Relaxed surfaces of Te24Bi8Sc7Pb (R3m)

Miller indices refer to the conventional cell with roughly a = 8.5 Å, c = 62.2 Å. A slab's termination, or an adsorbate's site, needn't be the most stable one. Unless it was free, the lattice is the bulk crystal's, which may come from another functional.

A (0001) slab (8 Bi, 1 Pb, 7 Sc and 24 Te atoms), relaxed in RPBE with the first 24 atoms held:
40
Lattice="8.5355 0 0 -4.2677 7.3919 0 0 0 32.7632" pbc="T T F"
Te 4.268 2.464 11.432
Te 0 2.429 11.492
Te -2.164 6.177 11.492
Te 2.164 6.177 11.492
Sc 4.268 0 13.238
Sc -2.134 3.696 13.238
Sc 2.134 3.696 13.238
Sc 0 0 13.273
Te 2.153 1.243 14.749
Te 6.383 1.243 14.749
Te 0 4.928 14.735
Te 4.268 4.906 14.749
Te 0 2.661 17.889
Te -1.963 6.061 17.889
Te 1.963 6.061 17.889
Te 4.268 2.464 18.034
Bi 0 0 19.219
Sc 4.268 0.027 19.557
Sc 2.157 3.683 19.557
Sc 6.378 3.683 19.557
Te 0 4.928 21.334
Te 2.176 1.256 21.374
Te 6.36 1.256 21.374
Te 4.268 4.879 21.374
Te 0 0 7.343
Te 4.268 0.031 7.327
Te 2.161 3.681 7.327
Te 6.375 3.681 7.327
Bi 2.159 1.247 9.102
Bi 6.376 1.247 9.102
Bi 4.268 4.898 9.102
Pb 0 4.928 9.218
Bi 4.268 2.464 23.468
Bi 0 2.476 23.625
Bi -2.123 6.154 23.625
Bi 2.123 6.154 23.625
Te 0 0 25.397
Te 4.268 0.019 25.393
Te 2.15 3.686 25.393
Te 6.385 3.686 25.393

A (0001) slab with CO added as an adsorbate (8 Bi, 1 C, 1 O, 1 Pb, 7 Sc and 24 Te atoms), relaxed in RPBE with the first 32 atoms held:
42
Lattice="8.5355 0 0 -4.2677 7.3919 0 0 0 32.7632" pbc="T T F"
Te 0 0 6.116
Te 4.268 0.019 6.12
Te 2.15 3.686 6.12
Te 6.385 3.686 6.12
Bi 0 2.476 7.888
Bi -2.123 6.154 7.888
Bi 2.123 6.154 7.888
Bi 4.268 2.464 8.045
Te 2.176 1.256 10.139
Te 6.36 1.256 10.139
Te 4.268 4.879 10.139
Te 0 4.928 10.18
Sc 4.268 0.027 11.957
Sc 2.157 3.683 11.957
Sc 6.378 3.683 11.957
Bi 0 0 12.294
Te 4.268 2.464 13.479
Te 0 2.661 13.624
Te -1.963 6.061 13.624
Te 1.963 6.061 13.624
Te 2.153 1.243 16.764
Te 6.383 1.243 16.764
Te 0 4.928 16.778
Te 4.268 4.906 16.764
Sc 0 0 18.24
Sc 4.268 0 18.275
Sc -2.134 3.696 18.275
Sc 2.134 3.696 18.275
Te 0 2.429 20.021
Te -2.164 6.177 20.021
Te 2.164 6.177 20.021
Te 4.268 2.464 20.081
Pb 0 4.929 22.313
Bi 2.161 1.247 22.436
Bi 6.374 1.247 22.436
Bi 4.268 4.896 22.437
Te 0 0 24.186
Te 4.268 0.03 24.202
Te 2.159 3.68 24.201
Te 6.377 3.681 24.201
O 4.211 5.139 28.366
C 4.166 4.078 28.778

A (0001) slab with CO2H added as an adsorbate (8 Bi, 1 C, 1 H, 2 O, 1 Pb, 7 Sc and 24 Te atoms), relaxed in RPBE with the first 32 atoms held:
44
Lattice="8.5355 0 0 -4.2677 7.3919 0 0 0 32.7632" pbc="T T F"
Te 0 0 6.116
Te 4.268 0.019 6.12
Te 2.15 3.686 6.12
Te 6.385 3.686 6.12
Bi 0 2.476 7.888
Bi -2.123 6.154 7.888
Bi 2.123 6.154 7.888
Bi 4.268 2.464 8.045
Te 2.176 1.256 10.139
Te 6.36 1.256 10.139
Te 4.268 4.879 10.139
Te 0 4.928 10.18
Sc 4.268 0.027 11.957
Sc 2.157 3.683 11.957
Sc 6.378 3.683 11.957
Bi 0 0 12.294
Te 4.268 2.464 13.479
Te 0 2.661 13.624
Te -1.963 6.061 13.624
Te 1.963 6.061 13.624
Te 2.153 1.243 16.764
Te 6.383 1.243 16.764
Te 0 4.928 16.778
Te 4.268 4.906 16.764
Sc 0 0 18.24
Sc 4.268 0 18.275
Sc -2.134 3.696 18.275
Sc 2.134 3.696 18.275
Te 0 2.429 20.021
Te -2.164 6.177 20.021
Te 2.164 6.177 20.021
Te 4.268 2.464 20.081
Pb -0.097 5.017 22.063
Bi 2.152 1.197 22.348
Bi 6.38 1.23 22.33
Bi 4.316 4.924 22.352
Te 4.26 0.004 24.095
Te 6.4 3.697 24.11
Te -4.266 7.389 24.125
Te 2.109 3.73 24.196
H 4.559 3.282 25.845
C 2.705 2.972 26.294
O 3.991 3.027 26.621
O 1.809 2.619 27.004
